Relaxed structures from a DFT study of the reaction Cl* + H* → HCl(g) (recombinative desorption) at neighbouring atoms of two dimers in one row (Si-Cl and Si-H) on otherwise H-covered Si(001)-2×1, with one C atom in the nearest like top site that isn't bonded to the site

They can include metastable forms and reference structures, such as a clean host or a free molecule. Learned potentials proposed many of the starting structures, and made any amorphous part.

A slab (CClH47Si111), relaxed in r2SCAN+rVV10 with the first 64 atoms held:
160
Lattice="15.3748 0 0 0 15.3748 0 0 0 25" pbc="T T F"
H 1.922 0.789 6
H 5.766 0.789 6
H 9.609 0.789 6
H 13.453 0.789 6
H 1.922 3.055 6
H 5.766 3.055 6
H 9.609 3.055 6
H 13.453 3.055 6
H 1.922 4.633 6
H 5.766 4.633 6
H 9.609 4.633 6
H 13.453 4.633 6
H 1.922 6.899 6
H 5.766 6.899 6
H 9.609 6.899 6
H 13.453 6.899 6
H 1.922 8.476 6
H 5.766 8.476 6
H 9.609 8.476 6
H 13.453 8.476 6
H 1.922 10.742 6
H 5.766 10.742 6
H 9.609 10.742 6
H 13.453 10.742 6
H 1.922 12.32 6
H 5.766 12.32 6
H 9.609 12.32 6
H 13.453 12.32 6
H 1.922 14.586 6
H 5.766 14.586 6
H 9.609 14.586 6
H 13.453 14.586 6
Si 1.922 1.922 6.968
Si 5.766 1.922 6.968
Si 9.609 1.922 6.968
Si 13.453 1.922 6.968
Si 1.922 5.766 6.968
Si 5.766 5.766 6.968
Si 9.609 5.766 6.968
Si 13.453 5.766 6.968
Si 1.922 9.609 6.968
Si 5.766 9.609 6.968
Si 9.609 9.609 6.968
Si 13.453 9.609 6.968
Si 1.922 13.453 6.968
Si 5.766 13.453 6.968
Si 9.609 13.453 6.968
Si 13.453 13.453 6.968
Si 0 1.922 8.327
Si 3.844 1.922 8.327
Si 7.687 1.922 8.327
Si 11.531 1.922 8.327
Si 0 5.766 8.327
Si 3.844 5.766 8.327
Si 7.687 5.766 8.327
Si 11.531 5.766 8.327
Si 0 9.609 8.327
Si 3.844 9.609 8.327
Si 7.687 9.609 8.327
Si 11.531 9.609 8.327
Si 0 13.453 8.327
Si 3.844 13.453 8.327
Si 7.687 13.453 8.327
Si 11.531 13.453 8.327
Si 3.886 0.007 9.696
Si 11.568 -0.001 9.683
Si 15.338 0.003 9.692
Si 3.868 3.843 9.673
Si 7.651 3.844 9.674
Si 11.584 3.844 9.664
Si 15.347 3.844 9.683
Si 3.885 7.681 9.695
Si 7.643 7.689 9.678
Si 11.57 7.689 9.682
Si 15.339 7.684 9.692
Si 3.877 11.531 9.687
Si 7.653 11.531 9.688
Si 11.555 11.531 9.693
Si 15.338 11.531 9.687
Si 7.644 15.373 9.679
Si 9.629 3.844 10.908
Si 9.603 7.713 10.929
Si 9.601 15.35 10.934
Si 1.923 0.003 10.961
Si 1.924 3.844 10.96
Si 1.924 7.684 10.962
Si 1.92 11.531 10.959
Si 9.599 11.531 10.977
Si 13.445 0.01 11.143
Si 5.751 3.842 11.102
Si 13.459 3.844 11.12
Si 13.446 7.678 11.143
Si 5.768 11.533 11.132
Si 13.447 11.532 11.133
Si 5.781 0.023 11.153
Si 5.78 7.664 11.152
Si 9.62 1.912 12.199
Si 9.627 5.779 12.196
Si 1.927 1.925 12.279
Si 1.929 5.763 12.28
Si 1.921 9.608 12.275
Si 9.603 9.6 12.288
Si 1.92 13.454 12.275
Si 9.598 13.459 12.29
Si 13.436 1.946 12.544
Si 5.8 5.714 12.549
Si 13.439 5.741 12.544
Si 5.763 9.601 12.529
Si 13.448 9.607 12.538
Si 5.769 13.462 12.534
Si 13.444 13.456 12.538
Si 5.804 1.971 12.554
Si 7.891 2.158 13.743
Si 7.888 5.516 13.729
Si 0.107 1.928 13.771
Si 3.748 1.932 13.77
Si 11.369 1.947 13.751
Si 11.374 5.74 13.753
Si 0.109 5.76 13.772
Si 3.748 5.755 13.773
Si 0.11 9.607 13.771
Si 3.733 9.607 13.769
Si 7.784 9.555 13.78
Si 11.416 9.6 13.783
Si 0.108 13.454 13.771
Si 3.733 13.455 13.767
Si 7.789 13.511 13.79
Si 11.411 13.463 13.783
C 8.436 3.844 14.582
Si 10.403 3.844 14.815
Si 8.397 7.536 14.934
Si 0.721 0.004 14.986
Si 3.132 0.006 14.984
Si 10.797 0.03 14.981
Si 8.393 0.144 14.969
Si 0.718 3.844 14.997
Si 3.123 3.843 14.998
Si 0.724 7.683 14.987
Si 3.135 7.682 14.988
Si 10.804 7.659 14.979
Si 0.72 11.531 14.989
Si 3.128 11.531 14.987
Si 8.39 11.529 14.993
Si 10.799 11.531 14.993
H 8.044 3.853 15.608
H 10.642 3.845 16.288
H 0.191 0.004 16.382
H 3.663 0.002 16.379
H 7.867 0.123 16.368
H 11.337 0.056 16.372
H 0.177 3.844 16.389
H 3.661 3.842 16.391
H 11.303 7.632 16.385
H 0.192 7.683 16.382
H 3.665 7.687 16.383
H 0.186 11.53 16.383
H 3.664 11.532 16.38
H 7.867 11.523 16.391
H 11.328 11.53 16.389
Cl 7.621 7.527 16.874

A slab (CH46Si111), relaxed in r2SCAN+rVV10 with the first 64 atoms held:
158
Lattice="15.3748 0 0 0 15.3748 0 0 0 25" pbc="T T F"
H 1.922 0.789 6
H 5.766 0.789 6
H 9.609 0.789 6
H 13.453 0.789 6
H 1.922 3.055 6
H 5.766 3.055 6
H 9.609 3.055 6
H 13.453 3.055 6
H 1.922 4.633 6
H 5.766 4.633 6
H 9.609 4.633 6
H 13.453 4.633 6
H 1.922 6.899 6
H 5.766 6.899 6
H 9.609 6.899 6
H 13.453 6.899 6
H 1.922 8.476 6
H 5.766 8.476 6
H 9.609 8.476 6
H 13.453 8.476 6
H 1.922 10.742 6
H 5.766 10.742 6
H 9.609 10.742 6
H 13.453 10.742 6
H 1.922 12.32 6
H 5.766 12.32 6
H 9.609 12.32 6
H 13.453 12.32 6
H 1.922 14.586 6
H 5.766 14.586 6
H 9.609 14.586 6
H 13.453 14.586 6
Si 1.922 1.922 6.968
Si 5.766 1.922 6.968
Si 9.609 1.922 6.968
Si 13.453 1.922 6.968
Si 1.922 5.766 6.968
Si 5.766 5.766 6.968
Si 9.609 5.766 6.968
Si 13.453 5.766 6.968
Si 1.922 9.609 6.968
Si 5.766 9.609 6.968
Si 9.609 9.609 6.968
Si 13.453 9.609 6.968
Si 1.922 13.453 6.968
Si 5.766 13.453 6.968
Si 9.609 13.453 6.968
Si 13.453 13.453 6.968
Si 0 1.922 8.327
Si 3.844 1.922 8.327
Si 7.687 1.922 8.327
Si 11.531 1.922 8.327
Si 0 5.766 8.327
Si 3.844 5.766 8.327
Si 7.687 5.766 8.327
Si 11.531 5.766 8.327
Si 0 9.609 8.327
Si 3.844 9.609 8.327
Si 7.687 9.609 8.327
Si 11.531 9.609 8.327
Si 0 13.453 8.327
Si 3.844 13.453 8.327
Si 7.687 13.453 8.327
Si 11.531 13.453 8.327
Si 3.884 0.007 9.692
Si 11.575 -0.001 9.676
Si 15.34 0.004 9.689
Si 3.87 3.843 9.674
Si 7.652 3.844 9.673
Si 11.591 3.843 9.658
Si 15.347 3.844 9.683
Si 3.881 7.68 9.694
Si 7.641 7.693 9.685
Si 11.55 7.697 9.698
Si 15.333 7.683 9.691
Si 3.881 11.528 9.688
Si 7.659 11.529 9.69
Si 11.559 11.528 9.692
Si 15.339 11.53 9.686
Si 7.643 15.373 9.675
Si 9.635 3.853 10.895
Si 9.606 15.366 10.919
Si 1.924 0.003 10.96
Si 1.924 3.844 10.959
Si 1.918 7.68 10.959
Si 9.58 7.736 10.971
Si 1.921 11.529 10.958
Si 9.605 11.524 10.982
Si 5.778 0.027 11.144
Si 13.45 0.012 11.138
Si 5.754 3.844 11.103
Si 13.459 3.846 11.119
Si 13.441 7.672 11.143
Si 5.773 11.518 11.136
Si 13.45 11.526 11.133
Si 5.772 7.654 11.151
Si 9.625 1.922 12.19
Si 9.617 5.778 12.194
Si 1.927 1.924 12.277
Si 1.926 5.761 12.281
Si 1.916 9.605 12.272
Si 1.922 13.452 12.272
Si 9.621 13.465 12.261
Si 9.604 9.64 12.366
Si 13.438 1.947 12.54
Si 13.427 5.74 12.549
Si 5.753 9.584 12.539
Si 13.451 9.598 12.539
Si 5.753 13.46 12.511
Si 13.457 13.457 12.527
Si 5.805 1.969 12.551
Si 5.813 5.712 12.557
Si 11.372 1.951 13.745
Si 7.894 2.155 13.734
Si 7.902 5.526 13.736
Si 7.781 13.521 13.736
Si 0.108 1.927 13.769
Si 3.749 1.932 13.768
Si 0.103 5.757 13.769
Si 3.751 5.753 13.768
Si 11.358 5.751 13.751
Si 0.11 9.602 13.772
Si 3.723 9.598 13.769
Si 11.448 9.563 13.817
Si 0.112 13.454 13.769
Si 3.733 13.453 13.767
Si 11.427 13.466 13.765
Si 7.721 9.409 13.871
C 8.433 3.833 14.579
Si 8.461 11.468 14.699
Si 10.398 3.846 14.812
Si 0.723 0.004 14.984
Si 3.133 0.006 14.982
Si 10.806 0.025 14.969
Si 8.406 0.13 14.954
Si 0.718 3.843 14.995
Si 3.123 3.843 14.995
Si 10.751 7.643 15.002
Si 0.72 7.677 14.988
Si 3.13 7.673 14.988
Si 0.72 11.529 14.986
Si 3.129 11.528 14.984
Si 10.834 11.522 14.961
Si 8.34 7.47 15.095
H 8.04 3.843 15.605
H 7.867 0.087 16.348
H 10.642 3.838 16.283
H 0.193 0.001 16.38
H 3.665 0 16.377
H 11.34 0.045 16.363
H 0.179 3.84 16.388
H 3.66 3.841 16.388
H 11.356 7.601 16.367
H 0.186 7.68 16.383
H 3.662 7.684 16.382
H 0.187 11.532 16.381
H 3.664 11.529 16.378
H 11.231 11.576 16.399

A slab (CH46Si111), relaxed in r2SCAN+rVV10 with the first 64 atoms held:
158
Lattice="15.3748 0 0 0 15.3748 0 0 0 25" pbc="T T F"
H 1.922 0.789 6
H 5.766 0.789 6
H 9.609 0.789 6
H 13.453 0.789 6
H 1.922 3.055 6
H 5.766 3.055 6
H 9.609 3.055 6
H 13.453 3.055 6
H 1.922 4.633 6
H 5.766 4.633 6
H 9.609 4.633 6
H 13.453 4.633 6
H 1.922 6.899 6
H 5.766 6.899 6
H 9.609 6.899 6
H 13.453 6.899 6
H 1.922 8.476 6
H 5.766 8.476 6
H 9.609 8.476 6
H 13.453 8.476 6
H 1.922 10.742 6
H 5.766 10.742 6
H 9.609 10.742 6
H 13.453 10.742 6
H 1.922 12.32 6
H 5.766 12.32 6
H 9.609 12.32 6
H 13.453 12.32 6
H 1.922 14.586 6
H 5.766 14.586 6
H 9.609 14.586 6
H 13.453 14.586 6
Si 1.922 1.922 6.968
Si 5.766 1.922 6.968
Si 9.609 1.922 6.968
Si 13.453 1.922 6.968
Si 1.922 5.766 6.968
Si 5.766 5.766 6.968
Si 9.609 5.766 6.968
Si 13.453 5.766 6.968
Si 1.922 9.609 6.968
Si 5.766 9.609 6.968
Si 9.609 9.609 6.968
Si 13.453 9.609 6.968
Si 1.922 13.453 6.968
Si 5.766 13.453 6.968
Si 9.609 13.453 6.968
Si 13.453 13.453 6.968
Si 0 1.922 8.327
Si 3.844 1.922 8.327
Si 7.687 1.922 8.327
Si 11.531 1.922 8.327
Si 0 5.766 8.327
Si 3.844 5.766 8.327
Si 7.687 5.766 8.327
Si 11.531 5.766 8.327
Si 0 9.609 8.327
Si 3.844 9.609 8.327
Si 7.687 9.609 8.327
Si 11.531 9.609 8.327
Si 0 13.453 8.327
Si 3.844 13.453 8.327
Si 7.687 13.453 8.327
Si 11.531 13.453 8.327
Si 3.886 0.007 9.695
Si 11.57 -0.001 9.68
Si 15.339 0.004 9.69
Si 3.868 3.843 9.673
Si 7.653 3.844 9.674
Si 11.587 3.844 9.662
Si 15.348 3.843 9.682
Si 3.885 7.681 9.695
Si 7.645 7.69 9.68
Si 11.564 7.69 9.685
Si 15.337 7.684 9.691
Si 3.878 11.531 9.688
Si 7.655 11.531 9.689
Si 11.553 11.53 9.695
Si 15.337 11.532 9.686
Si 7.645 15.373 9.678
Si 9.631 3.844 10.905
Si 9.598 7.718 10.942
Si 9.603 15.352 10.929
Si 1.924 0.003 10.96
Si 1.924 3.843 10.96
Si 1.922 7.684 10.96
Si 1.92 11.531 10.958
Si 9.597 11.53 10.985
Si 13.446 0.011 11.141
Si 5.752 3.841 11.101
Si 13.46 3.843 11.118
Si 13.444 7.677 11.142
Si 5.769 11.531 11.134
Si 13.447 11.532 11.133
Si 5.78 0.024 11.15
Si 5.78 7.663 11.152
Si 9.622 1.912 12.193
Si 9.626 5.779 12.198
Si 1.927 1.924 12.278
Si 1.926 5.762 12.279
Si 1.918 9.608 12.273
Si 9.601 9.606 12.312
Si 1.919 13.454 12.274
Si 9.602 13.461 12.287
Si 13.436 1.946 12.542
Si 5.799 5.714 12.549
Si 13.437 5.74 12.543
Si 5.759 9.599 12.532
Si 13.448 9.606 12.536
Si 5.765 13.463 12.53
Si 13.446 13.459 12.535
Si 5.805 1.97 12.552
Si 11.37 1.947 13.748
Si 7.893 2.155 13.737
Si 7.885 5.509 13.727
Si 0.107 1.927 13.77
Si 3.748 1.932 13.769
Si 11.373 5.739 13.752
Si 0.107 5.759 13.771
Si 3.747 5.754 13.771
Si 7.764 9.537 13.805
Si 0.108 9.607 13.77
Si 3.729 9.607 13.768
Si 11.425 9.599 13.791
Si 0.108 13.455 13.77
Si 3.733 13.455 13.767
Si 7.784 13.522 13.78
Si 11.415 13.467 13.78
C 8.435 3.838 14.58
Si 10.402 3.842 14.812
Si 8.411 7.526 14.909
Si 8.407 11.533 14.928
Si 0.721 0.004 14.986
Si 3.131 0.006 14.983
Si 10.797 0.031 14.979
Si 8.395 0.146 14.967
Si 0.717 3.843 14.996
Si 3.122 3.842 14.996
Si 0.72 7.683 14.986
Si 3.13 7.68 14.984
Si 10.801 7.657 14.978
Si 0.718 11.531 14.987
Si 3.126 11.531 14.986
Si 10.805 11.535 14.987
H 8.042 3.843 15.605
H 10.64 3.841 16.285
H 0.191 0.004 16.382
H 3.663 0.002 16.379
H 7.864 0.127 16.364
H 11.337 0.059 16.37
H 0.178 3.842 16.389
H 3.66 3.843 16.39
H 11.33 7.625 16.373
H 0.19 7.683 16.381
H 3.661 7.687 16.38
H 0.184 11.531 16.382
H 3.661 11.531 16.38
H 11.322 11.545 16.387
